Relaxed structures: amorphous Fe81B13Ni6

A learned potential made each cell by melting and quenching, and DFT then relaxed it at 0 K.

A cell of the glass, with its volume free (B14Fe84Ni6), relaxed in r2SCAN:
104
Lattice="10.459 0 0 0 10.459 0 0 0 10.459" pbc="T T T"
Fe 8.301 8.163 0.024
Fe 2.982 9.651 0.017
Fe 2.151 7.271 0.077
Fe 5.627 3.319 0.168
Fe 5.901 9.418 0.454
Fe 6.992 1.496 0.591
Fe 5.938 5.615 0.61
Ni 4.435 7.488 0.583
Fe 3.569 5.113 0.801
Fe 0.193 8.886 0.755
Fe 8.661 10.381 0.804
Fe 10.044 4.587 0.963
Fe 9.516 2.211 1.087
Fe 1.545 3.302 1.135
Fe 8.244 6.04 1.051
Ni 3.764 2.704 1.287
B 1.493 5.461 1.332
Fe 4.46 0.555 1.644
Fe 7.573 3.729 1.705
Fe 2.021 0.943 1.907
Fe 6.704 7.608 2.012
Fe 0.082 6.959 2.053
Fe 2.073 9.077 2.256
Fe 4.626 8.84 2.49
Fe 7 10.127 2.546
B 6.797 5.518 2.568
Fe 2.452 6.789 2.636
Fe 5.225 4.188 2.704
B 9.363 3.606 2.775
Fe 10.144 10.353 2.792
Fe 5.978 1.973 2.859
Fe 4.788 6.468 2.98
Ni 8.729 8.286 2.951
Fe 2.811 4.374 3.051
Fe 8.5 1.639 3.21
Fe 0.616 2.28 3.251
Fe 0.586 4.934 3.286
Fe 8.767 5.603 3.392
B 3.323 10.416 3.414
Fe 3.653 2.156 3.831
Fe 7.381 3.637 4.142
Fe 5.254 0.027 4.232
Fe 0.514 8.196 4.17
Fe 1.491 0.071 4.378
Fe 3.287 8.443 4.411
Fe 6.383 8.354 4.475
B 5.306 3.308 4.58
Fe 6.594 5.998 4.574
Fe 8.335 10.022 4.732
Fe 9.695 3.491 4.804
B 4.768 7.078 5.016
Fe 4.118 5.01 5.065
Fe 1.826 6.233 5.058
Fe 1.807 3.361 5.158
B 8.333 1.936 5.252
B 8.286 5.032 5.43
Fe 8.694 7.325 5.376
Fe 10.226 1.258 5.527
Fe 6.342 1.777 5.502
Fe 3.397 0.531 5.668
B 6.528 10.089 5.833
Fe 10.26 5.453 6.061
B 0.285 7.443 6.18
Fe 6.278 4.239 6.268
Fe 4.747 8.9 6.297
Fe 1.959 8.703 6.398
B 1.467 0.225 6.523
Fe 4.287 2.919 6.535
Fe 10.047 9.448 6.458
Fe 3.477 6.844 6.715
Fe 5.778 6.691 6.85
Fe 8.074 0.681 7.002
Fe 8.368 3.264 6.951
Ni 0.289 3.204 7.057
Fe 7.346 8.697 7.134
Fe 2.345 4.643 7.188
Fe 5.317 0.497 7.284
B 4.453 4.98 7.255
Fe 7.906 5.797 7.326
Fe 2.338 2.032 7.451
Fe 1.339 6.712 7.934
Fe 9.42 7.465 7.906
Fe 0.229 0.97 7.982
Ni 2.961 10.258 8.065
Fe 6.422 2.378 8.305
B 2.857 8.115 8.39
Fe 9.959 4.932 8.476
Fe 6.08 4.794 8.628
Fe 4.828 8.761 8.693
Fe 1.005 8.975 8.855
Fe 9.237 9.694 8.885
Fe 3.817 3.595 8.995
Fe 3.922 6.209 8.983
Fe 6.94 10.296 9.042
Fe 8.689 1.649 9.238
Fe 6.551 7.252 9.217
B 8.361 6.175 9.371
Ni 0.283 2.928 9.49
Fe 4.781 0.965 9.636
Fe 1.678 4.924 9.68
Fe 8.087 3.98 9.773
Fe 2.483 1.67 9.861
Fe 10.321 6.727 10.073
Fe 0.466 0.59 10.43

A cell of the glass, with its volume free (B12Fe79Ni6), relaxed in r2SCAN:
97
Lattice="10.2431 0 0 0 10.2431 0 0 0 10.2431" pbc="T T T"
Fe 0.152 5.051 0.1
Fe 2.089 1.762 0.336
Fe 8.009 5.991 0.3
Fe 1.312 9.536 0.278
B 0.606 3.121 0.419
Fe 2.963 7.827 0.351
B 9.395 9.364 0.453
B 3.362 0.22 0.699
Ni 5.348 0.828 0.723
Fe 9.978 1.214 0.72
Fe 5.613 7.132 0.661
Fe 10.161 7.428 0.885
B 1.815 6.188 1.01
Fe 8.76 3.591 1.176
Fe 2.352 4.062 1.23
B 6.191 9.163 1.23
Fe 7.83 0.322 1.289
Fe 6.483 2.673 1.827
Ni 4.685 4.285 1.836
Fe 7.991 8.088 2.075
Fe 4.036 9.167 2.119
Fe 3.836 2.009 2.224
Fe 6.654 5.48 2.154
Fe 2.021 0.506 2.426
Fe 3.548 6.361 2.38
Fe 1.724 7.946 2.437
Fe 0.89 2.654 2.536
Fe 8.939 5.771 2.476
Fe 10.076 9.701 2.496
Fe 0.96 5.381 2.743
Fe 8.711 1.815 3.034
Fe 6.222 0.304 3.071
Fe 5.782 7.952 3.141
B 9.577 3.931 3.314
Fe 3.107 4.278 3.717
Fe 5.433 2.632 3.937
Fe 7.553 3.965 3.868
Fe 9.914 7.595 3.86
Fe 5.332 5.542 4.045
Fe 4.163 0.085 4.237
Fe 7.482 6.766 4.267
Fe 1.907 9.383 4.302
Fe 8.331 9.48 4.261
Fe 0.362 1.112 4.516
Ni 3.814 7.821 4.545
Fe 2.782 2.092 4.681
Fe 0.916 3.769 4.727
Fe 1.802 6.487 4.673
Fe 9.496 5.49 4.919
Ni 7.627 1.393 5.009
B 3.75 5.707 5.279
Fe 6.16 9.1 5.31
B 6.677 3.029 5.71
Ni 4.757 3.884 5.765
Fe 0.058 9.043 5.872
Fe 5.385 1.281 6.029
Fe 9.061 3.346 6.008
B 2.21 8.403 6.011
Fe 7.069 5.023 6.083
Fe 5.467 6.85 6.198
Fe 2.263 0.353 6.334
Ni 2.499 4.444 6.306
Fe 8.252 7.537 6.424
Fe 9.704 0.918 6.737
Fe 0.505 6.857 6.71
Fe 1.158 2.476 6.752
Fe 3.061 6.827 6.794
Fe 4.236 9.211 6.847
Fe 7.853 9.877 6.822
B 8.84 5.544 6.935
Fe 3.622 2.367 7.32
Fe 7.692 2.015 7.383
Fe 0.317 4.652 7.617
Fe 5.982 3.364 7.835
Fe 4.313 4.855 7.95
B 2.328 5.424 8.044
Fe 6.361 8.605 8.03
Fe 2.147 8.778 8.088
Fe 5.753 0.841 8.311
Fe 6.781 6.164 8.287
Fe 1.024 0.754 8.547
Fe 9.961 8.789 8.542
Fe 8.24 4.285 8.626
Fe 4.409 7.15 8.62
Fe 9.249 6.585 8.664
Fe 3.394 0.6 8.868
Fe 9.839 2.633 8.878
Fe 2.108 3.582 8.939
Fe 8.566 0.373 9.059
Fe 1.416 6.749 9.178
Fe 7.213 2.219 9.833
Fe 4.734 9.145 9.778
B 6.682 10.06 9.837
Fe 4.349 2.824 9.898
Fe 7.737 8.292 9.937
Fe 6.117 4.513 10.079
Fe 3.621 5.471 10.139

A cell of the glass, with its volume free (B14Fe83Ni6), relaxed in r2SCAN:
103
Lattice="10.4254 0 0 0 10.4254 0 0 0 10.4254" pbc="T T T"
Fe 4.818 1.22 0.077
Fe 8.14 3.826 0.095
Fe 1.364 5.296 0.214
Fe 4.593 7.709 0.215
Fe 5.847 5.307 0.443
Fe 0.026 2.927 0.458
Fe 1.811 1.211 0.58
B 5.358 9.647 0.593
B 8.468 1.952 0.882
Fe 7.261 0.178 1.008
Fe 6.848 7.857 1.088
Fe 4.269 3.308 1.215
Fe 9.654 5.283 1.218
Fe 0.518 9.177 1.171
Fe 3.311 9.855 1.205
B 8.809 9.214 1.362
B 2.172 3.287 1.526
Fe 6.646 2.81 1.679
Fe 3.204 5.485 1.754
B 5.076 6.758 2.036
Fe 9.532 0.705 2.198
Fe 7.51 5.237 2.15
Fe 0.818 6.918 2.248
Fe 2.968 7.827 2.307
Fe 8.914 7.327 2.382
Fe 5.442 0.596 2.459
Fe 3.278 1.513 2.504
Fe 5.27 8.728 2.5
Fe 0.864 4.442 2.572
Fe 8.986 3.129 2.692
Fe 0.957 2.154 2.784
Fe 5.267 4.92 2.856
Fe 1.526 10.236 2.993
Fe 7.617 9.307 3.139
Ni 5.287 2.79 3.596
Fe 9.98 9.136 3.642
Fe 2.963 3.494 3.756
Fe 6.612 6.86 3.775
Fe 7.283 1.27 3.867
Fe 3.661 9.7 3.878
Fe 9.413 5.404 3.96
Fe 1.994 5.742 4.165
Fe 4.287 7.129 4.157
B 2.216 1.344 4.303
B 10.417 7.164 4.276
Fe 7.362 4.005 4.397
Fe 1.819 8.065 4.583
Ni 0.052 1.118 4.714
Fe 4.342 1.22 4.94
Fe 0.495 3.607 4.947
Fe 5.895 9.394 4.861
Fe 8.431 7.477 5.086
Fe 4.955 4.834 5.216
B 6.204 2.447 5.326
Ni 8.478 10.111 5.368
Fe 1.991 10.147 5.587
B 3.608 8.586 5.687
Fe 8.527 2.092 5.759
Fe 2.712 4.39 6.13
Fe 10.285 8.436 6.121
Fe 0.527 6.075 6.194
Fe 3.135 6.63 6.217
Fe 2.117 2.039 6.311
Fe 7.04 5.793 6.274
Fe 5.437 7.531 6.318
Fe 6.386 0.711 6.456
Fe 9.077 4.412 6.509
B 10.388 2.437 6.675
Fe 4.55 2.73 6.743
Fe 4.182 10.208 6.929
Fe 0.071 0.322 6.992
Fe 7.427 8.75 7.027
Fe 6.848 2.962 7.298
Fe 1.951 8.493 7.409
Fe 4.854 5.271 7.577
B 2.167 0.243 7.662
Fe 0.986 3.887 7.697
Fe 8.721 6.833 7.765
Fe 8.271 0.479 7.968
B 0.346 7.164 8.005
B 3.223 3.85 8.065
B 5.359 1.308 8.279
Fe 2.048 5.942 8.281
Ni 4.024 7.633 8.287
Ni 9.888 8.953 8.339
Fe 9.101 2.734 8.402
Ni 3.324 1.649 8.528
Fe 7.279 4.848 8.529
Fe 0.897 1.76 8.672
Fe 6.342 7.151 8.741
Fe 9.886 5.11 9.016
Fe 6.019 9.735 8.956
Fe 5.113 3.339 9.215
Fe 3.627 9.784 9.273
Fe 1.272 9.892 9.425
Fe 7.087 1.776 9.585
Fe 3.814 5.503 9.747
Fe 8.111 8.795 9.672
Fe 2.481 3.385 9.894
Fe 9.499 0.481 10.131
Fe 10.268 7.331 10.156
Fe 8.07 6.324 10.263
Fe 2.259 7.656 10.265

A cell of the glass, with its volume free (B12Fe79Ni6), relaxed in r2SCAN:
97
Lattice="10.2431 0 0 0 10.2431 0 0 0 10.2431" pbc="T T T"
Fe 2.213 9.424 0.092
Fe 8.049 0.491 0.159
Ni 7.089 4.015 0.188
Ni 4.541 7.97 0.186
Fe 2.828 4.123 0.279
Fe 0.473 0.788 0.633
Fe 8.298 7.896 0.583
Fe 0.54 4.664 0.804
B 8.692 5.046 0.992
Fe 8.992 2.646 1.053
Ni 0.54 8.22 1.232
Fe 6.445 9.263 1.206
Fe 6.308 1.808 1.336
Fe 6.827 6.246 1.486
Fe 4.061 10.024 1.627
Fe 5.212 4.049 1.712
Fe 3.892 5.985 1.692
Fe 1.358 2.558 1.898
Fe 3.826 2.151 2.01
Fe 2.796 8.106 2.067
Fe 9.351 9.751 2.063
Fe 1.367 6.228 2.241
Fe 9.123 6.536 2.694
Fe 1.689 0.272 2.758
B 9.959 1.582 2.824
Fe 7.413 4.116 2.823
Fe 5.19 7.825 2.784
Ni 7.904 1.158 2.902
Fe 9.877 4.066 2.949
B 5.473 5.747 2.913
Fe 2.452 4.253 3.027
Fe 7.654 8.567 3.194
Fe 5.711 10.174 3.346
B 3.725 0.654 3.54
Fe 0.824 8.22 3.805
Fe 5.883 2.259 3.967
Fe 4.593 4.368 4.047
Fe 6.889 6.418 4.111
Fe 3.31 6.517 4.097
Fe 3.476 8.947 4.12
Fe 9.802 0.106 4.412
Fe 3.132 2.346 4.391
Fe 0.839 2.551 4.413
Fe 0.943 5.511 4.487
Fe 8.577 2.517 4.831
Fe 8.86 5.225 4.926
Fe 7.334 0.103 5.168
Fe 5.892 8.321 5.219
Fe 2.052 0.21 5.346
Fe 6.632 4.255 5.291
B 0.027 7.049 5.341
Fe 8.534 8.03 5.33
Fe 4.692 0.516 5.415
Fe 2.511 4.497 5.939
Fe 4.569 3.048 6.125
Fe 4.709 5.802 6.112
B 2.098 2.379 6.24
Fe 1.993 7.069 6.15
Ni 3.953 8.3 6.387
Fe 0.175 1.253 6.46
Fe 6.704 2.078 6.466
Fe 0.139 3.66 6.54
Fe 0.253 8.877 6.45
Fe 7.236 6.349 6.578
B 7.15 8.665 6.855
B 2.232 9.097 6.992
B 8.694 2.202 7.143
Fe 8.132 4.132 7.139
Fe 9.892 6.024 7.119
Fe 8.478 0.1 7.389
Fe 3.346 1.085 7.391
Fe 5.778 10.192 7.375
Fe 5.899 4.347 7.852
B 5.2 2.098 7.971
Fe 5.669 7.417 7.97
Fe 8.704 7.838 7.983
Fe 3.574 3.731 8.111
Fe 3.52 6.26 8.176
Fe 1.322 0.138 8.294
Fe 1.484 2.706 8.263
Fe 1.251 7.806 8.412
Fe 1.396 5.152 8.542
Fe 3.654 9.032 8.56
Fe 9.67 1.699 8.931
Fe 7.193 2.13 8.878
Fe 6.983 9.081 9.047
Fe 7.623 5.928 9.107
Fe 9.382 4.129 9.159
Fe 9.794 9.302 9.461
Fe 5.105 0.498 9.704
Fe 4.932 2.929 9.876
Ni 5.129 5.567 9.856
Fe 9.956 6.524 9.867
B 6.36 7.343 10.048
Fe 2.721 1.609 10.101
B 0.746 2.834 10.18
Fe 2.336 6.748 10.237
